Relaxed structures: P-3m1 BaMg2P2(0001) on P-3m1 BaMg2As2(0001)

1 cell of BaMg2P2(0001) on 1 of BaMg2As2(0001), with [1-210] along [11-20]; the film is strained by +2.7% and +2.7% in the plane and −1.3% along its normal. The learned potential PET-MAD placed the film on the substrate, for up to three pairs of terminations. DFT then relaxed up to 6 Å on each side of the interface, with the rest of the substrate held and the rest of the film rigid, and the same atoms of each slab alone.

The interface (6 As, 6 Ba, 12 Mg and 6 P atoms), relaxed in r2SCAN+rVV10:
30
Lattice="4.468 0 0 -2.234 3.8694 0 0 0 57.6" pbc="T T F"
Mg 2.23 1.292 7.112
As -0.003 2.58 7.688
Ba 0.002 0.005 9.885
As 2.234 1.29 11.992
Mg 0 2.58 12.79
Mg 2.234 1.29 14.687
As 0 2.58 15.486
Ba 0 0 17.603
As 2.234 1.29 19.72
Mg 0 2.58 20.519
Mg 2.234 1.29 22.416
As 0 2.58 23.214
Ba 0.003 0.001 25.329
As 2.24 1.288 27.436
Mg 0.009 2.579 28.242
Mg 2.242 1.286 30.119
P 0.01 2.573 30.855
Ba -2.222 3.861 32.919
P 2.254 1.279 34.972
Mg 0.02 2.569 35.722
Mg 2.254 1.279 37.571
P 0.02 2.568 38.321
Ba -2.214 3.858 40.386
P 2.254 1.279 42.45
Mg 0.02 2.569 43.2
Mg 2.254 1.279 45.049
P 0.02 2.568 45.799
Ba -2.216 3.858 47.84
P 2.251 1.276 49.974
Mg 0.014 2.565 50.489

The strained slab of P-3m1 BaMg2P2(0001) alone (3 Ba, 6 Mg and 6 P atoms), relaxed in r2SCAN+rVV10:
15
Lattice="4.468 0 0 -2.234 3.8694 0 0 0 33.6" pbc="T T F"
Mg 2.248 1.284 6.697
P 0.015 2.571 7.211
Ba -2.217 3.859 9.345
P 2.254 1.279 11.387
Mg 0.02 2.569 12.137
Mg 2.254 1.279 13.986
P 0.02 2.568 14.736
Ba -2.214 3.858 16.801
P 2.254 1.279 18.864
Mg 0.02 2.569 19.614
Mg 2.254 1.279 21.463
P 0.02 2.568 22.214
Ba -2.216 3.858 24.255
P 2.251 1.276 26.389
Mg 0.014 2.565 26.903
